Relaxed structures from a DFT study of these cases:
- an O vacancy with added F near the interface of amorphous HfO2 on amorphous In3GaZn2O8
- an O vacancy near the interface of amorphous HfO2 on amorphous In3GaZn2O8

They can include metastable forms and reference structures, such as a clean host or a free molecule. Learned potentials proposed many of the starting structures, and made any amorphous part.

A periodic cell (FGa10Hf40In30O159Zn20, charge +1), relaxed in r2SCAN:
260
Lattice="11 0 0 0 11 0 0 0 26.6804" pbc="T T T"
O 4.352 5.754 0.327
In 1.721 9.257 0.252
O 5.065 0.02 0.515
Ga 0.842 4.085 0.734
O 3.469 8.272 0.727
In 9.633 1.833 0.939
O 10.508 5.394 0.902
Zn 5.05 1.883 1.078
O 0.405 7.79 1.127
O 7.005 5.306 1.419
Zn 6.906 7.391 1.409
O 7.411 9.658 1.476
O 8.853 7.344 1.601
In 9.608 9.391 1.778
O 0.589 2.615 1.912
O 0.693 10.221 1.894
In 1.887 0.955 1.966
O 1.944 5.062 1.964
In 4.86 9.515 1.951
In 3.647 6.52 2.098
Zn 7.204 0.428 2.247
In 8.882 5.253 2.324
O 3.568 2.159 2.431
Zn 5.903 4.127 2.422
Ga 0.728 6.453 2.399
O 9.224 0.407 2.462
O 6.417 2.283 2.49
O 5.381 7.617 2.748
O 9.144 3.191 2.754
O 3.121 10.414 2.937
Zn 3.019 3.812 3.269
O 2.105 7.333 3.31
O 4.592 5.031 3.455
O 5.773 10.716 3.539
O 10.505 5.907 3.653
In 1.524 9.248 3.681
Zn 4.229 0.859 3.845
Zn 7.73 2.449 3.935
O 10.258 9.086 3.885
In 10.994 3.381 3.968
O 7.888 5.62 4.231
O 0.683 1.272 4.265
In 9.931 0.13 4.477
In 5.757 6.593 4.627
In 9.22 7.37 4.618
O 1.844 3.969 4.76
O 7.988 0.691 4.912
O 7.276 8.103 4.873
In 6.622 9.945 5.311
O 3.506 1.307 5.526
O 7.011 3.112 5.648
O 9.777 3.684 5.618
O 3.823 6.94 5.672
Ga 8.065 4.652 5.848
O 1.821 9.357 5.755
In 1.543 1.021 6.205
In 2.577 5.298 6.171
O 6.312 5.548 6.33
O 4.753 9.698 6.379
O 9.884 7.817 6.54
Ga 3.324 8.495 6.51
O 10.612 10.988 6.489
Zn 5.447 3.606 6.836
In 7.608 1.435 6.881
Zn 0.247 9.122 6.936
Ga 4.273 0.403 6.958
O 7.449 10.367 7.221
O 5.575 1.59 7.433
O 3.774 4.262 7.466
O 8.766 5.175 7.545
O 0.988 5.516 7.463
In 10.623 3.917 7.603
O 2.725 0.24 7.923
O 0.846 2.183 7.881
Ga 9.132 6.943 7.928
O 9.072 2.292 8.007
Zn 6.207 6.128 8.115
O 2.778 8.085 8.233
In 10.292 0.58 8.519
O 6.224 4.163 8.717
O 7.529 7.49 8.732
O 0.377 9.733 8.837
Zn 1.454 6.702 8.968
In 6.974 9.553 9.056
Zn 2.134 1.902 9.316
O 10.384 6.979 9.293
Zn 5.471 1.377 9.443
In 8.022 3.584 9.489
In 4.23 4.46 9.534
In 2.54 9.736 9.524
O 5.08 10.455 9.591
O 10.057 4.174 9.807
O 5.244 6.438 9.825
O 8.935 10.073 9.778
O 7.272 1.672 9.914
O 3.962 2.432 9.86
Ga 10.434 8.78 10.25
O 2.613 5.678 10.255
O 10.406 1.219 10.488
O 2.282 0.418 10.716
O 1.263 8.074 10.693
Ga 9.822 5.856 10.786
In 7.002 6.987 10.986
O 1.672 2.971 11.125
O 8.007 5.135 11.142
In 8.497 0.667 11.171
In 3.801 7.155 11.18
O 6.595 9.01 11.155
O 9.118 7.583 11.337
O 3.543 9.143 11.524
Ga 5.15 10.122 11.549
In 10.644 3.01 11.61
Zn 0.737 0.316 11.789
In 3.526 1.921 11.908
O 4.066 4.084 12.058
In 2.034 4.765 12.14
O 10.714 9.667 12.087
O 5.43 0.898 12.213
O 10.854 5.188 12.183
O 8.66 2.443 12.415
O 5.48 6.721 12.572
In 1.386 8.332 12.767
Zn 7.998 4.211 12.926
F 7.926 10.576 12.883
O 10.986 1.462 13.115
O 2.681 6.606 13.13
In 9.236 8.647 13.145
Ga 4.968 5.077 13.283
O 2.678 1.003 13.586
O 5.199 9.873 13.656
O 6.349 4.025 13.82
O 10.809 7.41 13.848
O 1.234 3.899 13.948
Zn 5.881 8.078 13.976
Hf 6.232 0.537 14.227
Zn 9.334 1.639 14.162
O 7.749 7.833 14.172
O 9.092 4.741 14.445
Hf 10.992 5.49 14.42
Zn 3.377 10.36 14.353
O 2.246 8.764 14.655
Hf 1.172 1.856 14.772
O 4.317 5.315 15.017
O 8.051 0.637 15.138
O 5.12 1.951 15.143
Hf 3.153 7.017 15.377
O 0.629 0.025 15.495
O 10.372 2.595 15.534
Zn 8.3 6.693 15.576
O 4.924 7.993 15.668
Hf 5.783 3.928 15.816
O 1.513 5.913 15.843
O 5.955 10.799 16.18
O 2.468 2.351 16.266
O 10.024 5.968 16.3
O 3.214 10.658 16.314
O 7.458 2.834 16.377
O 6.961 5.451 16.412
Hf 9.2 3.94 16.493
Hf 1.4 9.745 16.723
Hf 4.331 1.193 16.916
O 7.647 7.94 17.06
Hf 7.809 0.918 17.2
Hf 5.83 8.959 17.208
O 2.55 7.831 17.291
O 4.631 3.446 17.385
O 10.835 8.31 17.375
O 0.146 4.11 17.598
O 9.477 10.701 17.596
Hf 0.67 6.43 17.672
Hf 2.041 3.334 17.926
O 9.251 2.103 18.187
O 5.995 1.308 18.303
O 8.617 4.681 18.275
Hf 9.057 8.827 18.318
Hf 7.069 6.068 18.382
O 5.324 7.42 18.439
O 4.521 9.945 18.527
O 7.246 10.043 18.506
O 1.317 10.68 18.501
O 3.379 1.889 18.703
O 2.199 5.205 18.727
O 0.908 2.143 19.12
Hf 10.484 0.583 19.201
Hf 10.068 3.685 19.442
O 5.984 4.849 19.379
Hf 3.621 8.178 19.389
Hf 5.259 3.022 19.46
O 10.694 5.885 19.508
O 8.363 7.219 19.501
O 1.501 7.74 19.738
O 10.026 9.524 19.967
Hf 5.939 10.74 20.032
Hf 2.51 0.688 20.115
O 6.844 2.456 20.517
Hf 1.538 5.795 20.646
O 4.54 1.058 20.736
O 9.829 1.947 20.678
O 3.638 6.608 20.664
O 2.732 9.723 20.744
O 8.751 4.505 20.764
O 5.104 9.072 20.91
O 0.636 0.202 21.003
O 0.506 3.995 21.035
O 4.285 3.705 21.141
Hf 9.306 6.361 21.149
Hf 0.709 9.095 21.189
O 7.363 10.684 21.384
O 2.303 1.934 21.733
O 0.111 6.995 21.882
Hf 7.5 3.499 22.007
Hf 0.312 2.146 22.079
O 8.037 7.624 22.097
Hf 4.407 5.506 22.218
O 6.42 5.217 22.388
O 2.269 5.649 22.538
Hf 3.918 9.147 22.591
Hf 4.161 2.163 22.655
Hf 8.211 9.538 22.666
O 1.969 8.577 22.819
O 10.226 9.412 22.786
O 4.204 0.043 23.117
O 8.864 5.384 23.101
O 6.2 2.371 23.263
O 8.92 2.613 23.269
O 4.808 7.38 23.278
O 4.044 4.065 23.626
O 0.612 0.676 23.72
O 0.453 3.255 23.81
Hf 7.265 6.601 23.809
Hf 1.358 6.88 23.825
O 7.272 8.662 24.267
O 8.624 10.926 24.255
Hf 9.745 4.205 24.535
O 3.224 1.845 24.561
Hf 7.537 1.709 24.678
Hf 10.515 10.255 24.685
O 6.141 0.197 24.924
O 10.936 5.916 24.902
O 3.743 9.208 24.859
O 5.761 5.799 24.997
O 2.805 6.311 25.056
O 0.586 8.507 25.236
Hf 4.134 0.127 25.259
Hf 1.187 1.898 25.262
O 8.063 3.514 25.487
O 8.397 6.29 25.51
Hf 3.869 4.324 25.596
Hf 4.49 7.389 25.586
Hf 7.285 9.895 26.074
O 10.852 0.57 26.197
O 10.614 3.125 26.195
O 9.293 9.153 26.219
O 2.183 3.508 26.285
Zn 6.776 4.693 26.292
O 5.302 3.162 26.361
Hf 10.036 7.114 26.351
O 2.39 0.317 26.509
O 7.933 0.966 26.643
O 6.038 8.301 26.559

A periodic cell (FGa10Hf40In30O159Zn20, charge +1), relaxed in r2SCAN:
260
Lattice="11 0 0 0 11 0 0 0 26.6804" pbc="T T T"
O 4.325 5.737 0.329
In 1.71 9.245 0.265
O 5.039 0.016 0.523
Ga 0.827 4.075 0.743
O 3.466 8.261 0.727
O 10.49 5.381 0.907
In 9.623 1.826 0.963
Zn 5.057 1.881 1.088
O 0.393 7.779 1.121
O 6.993 5.299 1.434
Zn 6.895 7.395 1.421
O 7.406 9.658 1.471
O 8.843 7.338 1.578
In 9.603 9.385 1.799
O 0.56 2.606 1.909
O 0.689 10.213 1.905
In 1.87 0.956 1.982
O 1.929 5.048 1.981
In 4.851 9.515 1.97
In 3.649 6.507 2.117
Zn 7.209 0.426 2.281
O 3.553 2.171 2.412
In 8.868 5.267 2.356
Ga 0.725 6.455 2.403
O 9.214 0.402 2.485
O 6.409 2.286 2.531
Zn 5.903 4.13 2.467
O 5.378 7.613 2.749
O 9.128 3.206 2.808
O 3.115 10.42 2.945
Zn 3.014 3.801 3.305
O 2.103 7.34 3.3
O 4.587 5.034 3.49
O 5.785 10.72 3.544
O 10.498 5.93 3.662
In 1.526 9.251 3.715
Zn 4.248 0.875 3.817
O 10.26 9.105 3.902
Zn 7.705 2.474 4.011
In 10.974 3.428 4.002
O 0.652 1.319 4.267
O 7.887 5.642 4.272
In 9.92 0.148 4.521
In 5.784 6.622 4.659
In 9.235 7.394 4.675
O 1.847 3.971 4.803
O 7.29 8.149 4.827
O 7.997 0.748 4.981
In 6.649 9.983 5.342
O 3.489 1.386 5.46
O 7.063 3.153 5.748
O 9.812 3.786 5.687
O 3.858 6.973 5.669
O 1.83 9.323 5.776
Ga 8.085 4.712 5.924
In 1.535 1.183 6.202
In 2.639 5.322 6.185
O 4.74 9.757 6.326
O 6.342 5.621 6.404
O 10.652 0.067 6.524
Ga 3.354 8.515 6.534
O 9.873 7.924 6.574
Ga 4.253 0.463 6.872
Zn 5.5 3.65 6.905
In 7.624 1.453 7.032
Zn 0.284 9.184 6.988
O 7.494 10.367 7.217
O 5.551 1.609 7.423
O 1.044 5.648 7.427
O 3.825 4.311 7.514
In 10.679 4.063 7.641
O 8.779 5.315 7.602
O 2.731 0.351 7.88
O 0.875 2.305 7.896
Ga 9.122 7.102 8.001
O 9.083 2.392 8.136
Zn 6.269 6.235 8.184
O 2.861 8.129 8.281
In 10.364 0.641 8.557
O 6.297 4.161 8.794
O 7.538 7.662 8.822
O 0.496 9.804 8.864
Zn 1.465 6.784 8.97
In 7.07 9.801 9.164
Zn 2.17 1.96 9.313
O 10.428 7.149 9.306
Zn 5.383 1.323 9.429
In 8.159 3.802 9.535
In 2.632 9.848 9.499
O 7.213 0.984 9.64
In 4.311 4.516 9.583
O 4.915 10.332 9.629
O 10.254 4.424 9.76
O 3.994 2.485 9.876
O 5.301 6.519 9.861
O 9.102 10.133 9.863
O 2.646 5.707 10.251
Ga 10.53 8.902 10.339
O 10.538 1.263 10.504
O 2.32 0.494 10.722
O 1.349 8.087 10.747
Ga 9.905 6.049 10.823
O 8.092 5.422 11.111
In 7.065 7.21 11.086
In 3.752 7.273 11.069
In 8.568 0.818 11.17
O 1.722 3.027 11.197
O 6.745 9.269 11.336
O 8.584 2.929 11.405
O 9.251 7.776 11.421
In 10.686 3.122 11.511
Ga 5.108 10.149 11.561
O 3.523 9.182 11.727
Zn 0.798 0.423 11.888
In 3.533 1.959 11.923
O 4.094 4.12 12.071
O 5.33 0.88 12.248
In 2.078 4.837 12.153
O 10.924 5.302 12.216
O 10.83 9.756 12.204
O 5.366 6.833 12.524
Zn 8.102 4.19 12.809
In 1.38 8.383 12.832
F 7.743 1.487 13.114
O 10.766 1.577 13.123
Ga 5.054 5.153 13.214
O 2.58 6.593 13.268
In 9.199 8.765 13.302
O 2.541 0.976 13.536
O 6.446 4.09 13.709
O 5.252 9.882 13.737
O 7.717 7.444 13.899
O 1.229 3.904 14.002
O 10.782 7.509 13.971
Zn 5.935 8.079 13.987
Hf 6.352 0.477 14.167
Zn 3.388 10.383 14.289
O 8.295 10.422 14.305
O 9.243 4.514 14.377
Hf 0.005 5.569 14.409
Zn 9.767 0.589 14.67
Hf 1.134 1.987 14.681
O 2.296 8.758 14.724
O 4.381 5.252 14.981
O 5.104 1.863 15.063
Hf 3.172 6.954 15.352
O 0.548 10.9 15.355
Zn 8.267 6.609 15.493
O 10.32 2.23 15.678
Hf 5.811 3.808 15.655
O 4.936 7.961 15.658
O 1.52 5.879 15.872
O 7.523 2.464 16.133
O 2.458 2.334 16.225
O 6.22 10.849 16.205
O 7.055 5.239 16.332
O 9.988 5.901 16.262
O 3.232 10.682 16.271
Hf 9.209 3.778 16.378
Hf 1.431 9.698 16.637
Hf 4.352 1.203 16.887
O 7.637 7.869 16.979
Hf 5.832 8.921 17.187
O 4.806 3.33 17.319
O 2.555 7.809 17.302
O 10.834 8.277 17.333
Hf 7.723 0.864 17.438
O 0.072 3.997 17.531
O 9.415 10.646 17.543
Hf 0.643 6.404 17.66
Hf 1.944 3.267 17.895
O 8.57 4.507 18.184
O 9.16 1.996 18.323
Hf 7.079 5.959 18.298
Hf 9.043 8.753 18.265
O 5.967 1.238 18.411
O 5.338 7.376 18.392
O 1.296 10.656 18.427
O 4.515 9.893 18.488
O 7.233 9.945 18.576
O 3.362 1.893 18.67
O 2.15 5.12 18.692
O 0.863 2.084 19.114
Hf 10.471 0.5 19.204
O 5.947 4.841 19.346
Hf 3.594 8.109 19.338
Hf 10.018 3.618 19.434
O 8.35 7.127 19.425
Hf 5.236 3.011 19.473
O 10.658 5.808 19.461
O 1.463 7.669 19.699
O 10.009 9.459 19.918
Hf 2.494 0.647 20.077
Hf 5.883 10.644 20.075
O 6.81 2.481 20.537
Hf 1.505 5.733 20.627
O 3.601 6.535 20.611
O 4.503 1.005 20.728
O 9.827 1.882 20.705
O 8.699 4.471 20.716
O 2.708 9.665 20.689
O 5.065 8.991 20.908
O 0.629 0.133 20.973
O 0.47 3.952 21.024
O 4.244 3.675 21.135
Hf 9.272 6.318 21.118
Hf 0.692 9.033 21.163
O 7.322 10.66 21.406
O 2.283 1.884 21.704
O 0.079 6.951 21.842
Hf 7.484 3.495 22.039
Hf 0.303 2.103 22.084
O 8.023 7.594 22.067
Hf 4.371 5.484 22.209
O 6.383 5.199 22.385
O 2.237 5.624 22.522
Hf 3.881 9.114 22.592
Hf 4.138 2.13 22.652
Hf 8.198 9.506 22.667
O 1.939 8.543 22.795
O 10.213 9.384 22.769
O 4.188 0.01 23.111
O 8.83 5.328 23.065
O 6.174 2.348 23.264
O 8.899 2.583 23.283
O 4.765 7.351 23.264
O 4.019 4.043 23.62
O 0.602 0.649 23.716
O 0.43 3.228 23.805
Hf 7.247 6.573 23.802
Hf 1.34 6.85 23.827
O 7.261 8.626 24.255
O 8.607 10.893 24.256
Hf 9.722 4.183 24.542
O 3.205 1.818 24.552
Hf 7.518 1.686 24.685
Hf 10.504 10.228 24.682
O 6.125 0.171 24.93
O 10.917 5.892 24.892
O 3.719 9.184 24.853
O 5.747 5.789 25.002
O 2.789 6.289 25.046
O 0.579 8.484 25.231
Hf 4.115 0.103 25.265
Hf 1.164 1.877 25.267
O 8.028 3.505 25.476
O 8.397 6.255 25.482
Hf 3.852 4.304 25.595
Hf 4.473 7.373 25.601
Hf 7.283 9.878 26.078
O 10.829 0.549 26.189
O 10.588 3.109 26.194
O 9.284 9.133 26.214
O 2.159 3.495 26.278
Zn 6.754 4.679 26.31
O 5.287 3.145 26.353
Hf 10.019 7.098 26.354
O 2.369 0.303 26.504
O 6.034 8.287 26.549
O 7.926 0.961 26.645

A periodic cell (FGa10Hf40In30O159Zn20, charge +1), relaxed in HSE06:
260
Lattice="11 0 0 0 11 0 0 0 26.6804" pbc="T T T"
O 4.335 5.788 0.331
In 1.715 9.25 0.267
O 5.048 0.032 0.536
O 3.472 8.292 0.724
Ga 0.827 4.08 0.753
O 10.504 5.396 0.916
In 9.639 1.826 0.957
Zn 5.058 1.891 1.108
O 0.406 7.788 1.12
O 7.027 5.311 1.429
Zn 6.901 7.399 1.424
O 7.429 9.67 1.47
O 8.855 7.356 1.574
In 9.607 9.399 1.792
In 1.894 0.948 1.939
O 0.592 2.595 1.91
O 0.692 10.219 1.899
O 1.937 5.065 1.971
In 4.848 9.521 1.962
In 3.657 6.531 2.112
Zn 7.206 0.419 2.282
In 8.892 5.269 2.349
O 3.553 2.159 2.433
Zn 5.931 4.135 2.439
Ga 0.729 6.46 2.4
O 9.226 0.415 2.481
O 6.431 2.286 2.525
O 9.164 3.21 2.781
O 5.377 7.63 2.762
O 3.108 10.415 2.923
Zn 3.019 3.824 3.269
O 2.111 7.357 3.272
O 4.603 5.04 3.447
O 5.769 10.706 3.55
O 10.492 5.964 3.655
In 1.524 9.253 3.685
Zn 4.217 0.854 3.831
O 10.248 9.1 3.885
Zn 7.755 2.432 3.977
In 10.996 3.366 3.995
O 7.895 5.626 4.246
O 0.651 1.291 4.293
In 9.931 0.126 4.505
In 5.761 6.579 4.659
In 9.221 7.389 4.656
O 1.848 3.975 4.766
O 7.268 8.096 4.88
O 8.001 0.673 4.959
In 6.623 9.937 5.321
O 3.466 1.313 5.496
O 9.806 3.683 5.647
O 7.072 3.089 5.7
O 3.822 6.898 5.676
O 1.837 9.297 5.736
Ga 8.092 4.651 5.856
In 1.527 1.115 6.22
In 2.6 5.252 6.211
O 4.731 9.697 6.329
O 6.317 5.512 6.35
O 10.651 0.014 6.505
O 9.893 7.886 6.546
Ga 3.337 8.461 6.503
Ga 4.242 0.394 6.898
Zn 5.503 3.588 6.865
Zn 0.297 9.149 6.945
In 7.618 1.411 6.964
O 7.422 10.345 7.219
O 5.553 1.558 7.393
O 3.833 4.253 7.494
O 8.8 5.275 7.48
O 1.023 5.49 7.485
In 10.581 3.953 7.653
O 2.726 0.276 7.913
O 0.855 2.227 7.905
Ga 9.159 7.01 7.938
O 9.086 2.282 8.079
Zn 6.377 6.038 8.164
O 2.814 8.099 8.242
In 10.359 0.585 8.528
O 6.328 4.074 8.808
O 7.552 7.533 8.756
O 0.452 9.745 8.84
Zn 1.491 6.708 8.961
In 7.009 9.627 9.087
Zn 2.146 1.894 9.34
O 10.418 6.989 9.292
Zn 5.401 1.299 9.391
In 4.304 4.456 9.534
In 2.604 9.761 9.516
O 5.003 10.367 9.604
O 7.268 1.257 9.699
In 8.021 3.364 9.732
O 10.05 4.192 9.791
O 5.295 6.403 9.841
O 9.023 10.009 9.765
O 3.982 2.442 9.881
O 2.675 5.674 10.248
Ga 10.5 8.777 10.241
O 10.485 1.165 10.502
O 2.318 0.408 10.748
O 1.298 8.076 10.701
Ga 9.821 5.848 10.768
In 7.036 7.031 10.972
In 8.57 0.591 11.132
O 1.67 2.944 11.184
O 8.024 5.221 11.171
In 3.845 7.15 11.162
O 6.648 9.059 11.181
O 9.174 7.601 11.328
In 10.633 2.995 11.585
O 3.573 9.107 11.585
Ga 5.156 10.118 11.554
O 8.528 2.642 11.758
Zn 0.776 0.356 11.88
In 3.561 1.916 11.909
O 4.07 4.07 12.086
In 2.053 4.774 12.089
O 10.76 9.672 12.14
O 5.423 0.883 12.236
O 10.889 5.179 12.167
O 5.495 6.731 12.575
In 1.416 8.321 12.755
Zn 8.045 4.149 12.908
F 7.966 10.704 12.917
O 2.672 6.579 13.136
In 9.274 8.608 13.124
O 10.827 1.491 13.173
Ga 5.002 5.076 13.271
O 2.631 0.987 13.55
O 5.228 9.886 13.701
O 6.388 4.025 13.806
O 10.832 7.404 13.845
O 1.286 3.901 13.94
Zn 5.902 8.072 13.984
O 7.786 7.873 14.199
Hf 6.267 0.516 14.258
O 9.194 4.571 14.41
Hf 0.003 5.495 14.386
Zn 3.379 10.359 14.351
O 2.261 8.757 14.635
Hf 1.235 2.01 14.69
Zn 9.842 0.764 14.801
O 4.34 5.303 15.003
O 5.122 1.941 15.117
O 8.062 0.474 15.266
Hf 3.143 6.997 15.349
O 0.527 10.953 15.403
Zn 8.302 6.726 15.618
O 10.486 2.471 15.67
O 4.907 7.985 15.668
Hf 5.806 3.919 15.795
O 1.511 5.878 15.826
O 10.017 5.938 16.238
O 5.89 10.82 16.214
O 2.466 2.37 16.255
O 3.136 10.708 16.299
O 7.469 2.788 16.352
Hf 9.241 3.856 16.449
O 6.954 5.456 16.387
Hf 1.385 9.73 16.711
Hf 4.319 1.217 16.907
O 7.628 7.939 17.086
O 2.47 7.84 17.236
Hf 5.802 8.946 17.215
Hf 7.762 0.907 17.279
O 4.67 3.399 17.362
O 10.788 8.294 17.377
O 0.128 4.128 17.607
Hf 0.647 6.417 17.643
O 9.454 10.702 17.628
Hf 2.001 3.332 17.924
O 9.224 2.095 18.214
O 8.624 4.673 18.209
O 5.958 1.292 18.345
Hf 9.038 8.825 18.348
Hf 7.08 6.043 18.367
O 5.304 7.417 18.439
O 4.495 9.928 18.528
O 7.217 10.04 18.517
O 1.282 10.688 18.477
O 3.355 1.91 18.703
O 2.177 5.199 18.712
O 0.884 2.149 19.123
Hf 10.47 0.588 19.22
O 5.97 4.838 19.338
Hf 10.039 3.698 19.44
Hf 3.635 8.177 19.441
Hf 5.244 3.021 19.474
O 10.686 5.904 19.501
O 8.348 7.21 19.507
O 1.521 7.752 19.757
O 10.017 9.526 19.982
Hf 5.895 10.725 20.041
Hf 2.486 0.705 20.117
O 6.821 2.469 20.535
Hf 1.528 5.806 20.641
O 4.511 1.053 20.74
O 9.819 1.963 20.687
O 8.7 4.525 20.723
O 3.63 6.574 20.666
O 2.71 9.748 20.761
O 5.056 9.049 20.91
O 0.621 0.214 21
O 0.472 4.015 21.03
Hf 9.303 6.358 21.149
O 4.29 3.707 21.164
Hf 0.703 9.1 21.2
O 7.319 10.645 21.387
O 2.288 1.948 21.734
O 0.109 7.004 21.877
Hf 7.491 3.515 22.02
Hf 0.298 2.166 22.087
O 8.049 7.62 22.109
Hf 4.388 5.509 22.25
O 6.405 5.228 22.401
O 2.251 5.652 22.538
Hf 3.896 9.161 22.622
Hf 4.152 2.167 22.67
Hf 8.208 9.535 22.675
O 1.958 8.582 22.828
O 10.223 9.417 22.794
O 4.206 0.056 23.133
O 8.853 5.36 23.074
O 6.195 2.377 23.269
O 8.907 2.622 23.277
O 4.787 7.392 23.278
O 4.033 4.063 23.648
O 0.591 0.694 23.72
O 0.427 3.266 23.819
Hf 7.268 6.596 23.811
Hf 1.351 6.883 23.832
O 7.28 8.654 24.271
O 8.619 10.919 24.254
O 3.21 1.841 24.572
Hf 9.72 4.225 24.558
Hf 7.54 1.708 24.678
Hf 10.516 10.26 24.692
O 6.14 0.205 24.946
O 10.934 5.925 24.907
O 3.747 9.22 24.855
O 5.758 5.822 25.007
O 2.81 6.322 25.048
O 0.592 8.52 25.243
Hf 4.13 0.135 25.278
Hf 1.169 1.914 25.26
O 8.032 3.519 25.475
O 8.423 6.252 25.483
Hf 3.845 4.351 25.616
Hf 4.491 7.408 25.599
Hf 7.299 9.902 26.08
O 10.851 0.58 26.193
O 10.589 3.129 26.207
O 9.302 9.158 26.218
O 2.156 3.524 26.281
Zn 6.758 4.694 26.306
O 5.263 3.204 26.415
Hf 10.029 7.12 26.366
O 2.378 0.304 26.512
O 7.953 0.975 26.634
O 6.044 8.316 26.561
